Relaxed structures from a DFT study of atomic H adsorbed on Ru/Si-terminated CsCl-type RuSi(110)

They can include metastable forms and reference structures, such as a clean host or a free molecule. Learned potentials proposed many of the starting structures, and made any amorphous part.

A slab (HRu32Si32), relaxed in rev-vdW-DF2 with the first 32 atoms held:
65
Lattice="10.1525 0 0 -3.3842 9.5719 0 0 0 20" pbc="T T F"
Ru 0.846 1.196 6
Si 3.384 1.196 6
Ru 5.922 1.196 6
Si 8.46 1.196 6
Si 0 3.59 6
Ru 2.538 3.59 6
Si 5.076 3.59 6
Ru 7.614 3.59 6
Ru -0.846 5.982 6
Si 1.692 5.982 6
Ru 4.23 5.982 6
Si 6.768 5.982 6
Si -1.692 8.375 6
Ru 0.846 8.375 6
Si 3.384 8.375 6
Ru 5.922 8.375 6
Si 0 0 8.072
Ru 2.538 0 8.072
Si 5.076 0 8.072
Ru 7.614 0 8.072
Ru -0.846 2.393 8.072
Si 1.692 2.393 8.072
Ru 4.23 2.393 8.072
Si 6.768 2.393 8.072
Si -1.692 4.786 8.072
Ru 0.846 4.786 8.072
Si 3.384 4.786 8.072
Ru 5.922 4.786 8.072
Ru -2.538 7.179 8.072
Si 0 7.179 8.072
Ru 2.538 7.179 8.072
Si 5.076 7.179 8.072
Ru 0.849 1.195 10.094
Ru 5.944 1.181 10.105
Ru 2.535 3.592 10.087
Ru 7.612 3.591 10.094
Ru -0.843 5.981 10.087
Ru 4.233 5.981 10.094
Ru 0.844 8.377 10.094
Ru 5.901 8.391 10.105
Si 3.384 1.193 10.183
Si 8.479 1.222 10.182
Si 0.003 3.593 10.183
Si 5.079 3.59 10.183
Si 1.689 5.979 10.183
Si 6.765 5.982 10.183
Si 3.366 8.35 10.182
Si -1.692 8.379 10.183
Ru 2.538 0 12.137
Ru -0.839 2.404 12.126
Ru 4.226 2.396 12.117
Ru 0.846 4.786 12.127
Ru 5.922 4.786 12.137
Ru -2.534 7.176 12.117
Ru 2.53 7.168 12.126
Ru 7.614 0 12.184
Si 5.084 0.016 12.267
Si 1.696 2.395 12.271
Si 6.755 2.38 12.267
Si -1.692 4.79 12.271
Si 3.384 4.782 12.271
Si -0.004 7.177 12.271
Si 5.089 7.191 12.267
Si 6.76 9.555 12.267
H 7.612 0 13.822

A slab (HRu32Si32), relaxed in rev-vdW-DF2 with the first 32 atoms held:
65
Lattice="10.1525 0 0 -3.3842 9.5719 0 0 0 20" pbc="T T F"
Ru 0.846 1.196 6
Si 3.384 1.196 6
Ru 5.922 1.196 6
Si 8.46 1.196 6
Si 0 3.59 6
Ru 2.538 3.59 6
Si 5.076 3.59 6
Ru 7.614 3.59 6
Ru -0.846 5.982 6
Si 1.692 5.982 6
Ru 4.23 5.982 6
Si 6.768 5.982 6
Si -1.692 8.375 6
Ru 0.846 8.375 6
Si 3.384 8.375 6
Ru 5.922 8.375 6
Si 0 0 8.072
Ru 2.538 0 8.072
Si 5.076 0 8.072
Ru 7.614 0 8.072
Ru -0.846 2.393 8.072
Si 1.692 2.393 8.072
Ru 4.23 2.393 8.072
Si 6.768 2.393 8.072
Si -1.692 4.786 8.072
Ru 0.846 4.786 8.072
Si 3.384 4.786 8.072
Ru 5.922 4.786 8.072
Ru -2.538 7.179 8.072
Si 0 7.179 8.072
Ru 2.538 7.179 8.072
Si 5.076 7.179 8.072
Ru 0.84 1.201 10.091
Ru 5.926 1.193 10.091
Ru 2.536 3.588 10.096
Ru 7.619 3.587 10.091
Ru -0.843 5.979 10.104
Ru 4.231 5.985 10.096
Ru 0.85 8.374 10.104
Ru 5.916 8.38 10.091
Si 3.384 1.197 10.178
Si 8.46 1.197 10.185
Si -0.005 3.584 10.181
Si 5.084 3.584 10.182
Si 1.7 5.977 10.179
Si 6.768 5.982 10.178
Si -1.709 8.387 10.176
Si 3.387 8.382 10.181
Ru 2.531 0.017 12.125
Ru -0.846 2.401 12.129
Ru 4.234 2.377 12.124
Ru 5.938 4.787 12.124
Ru 7.596 7.18 12.125
Ru 4.222 9.569 12.129
Ru 0.88 4.81 12.151
Si 3.42 4.76 12.229
Ru 2.527 7.138 12.151
Si -0.067 7.226 12.207
Si 10.15 0.002 12.267
Si 1.692 2.408 12.289
Si 6.765 2.395 12.264
Si -1.682 4.795 12.288
Si 5.062 7.174 12.289
Si 1.686 9.559 12.289
H 1.234 6.306 13.269
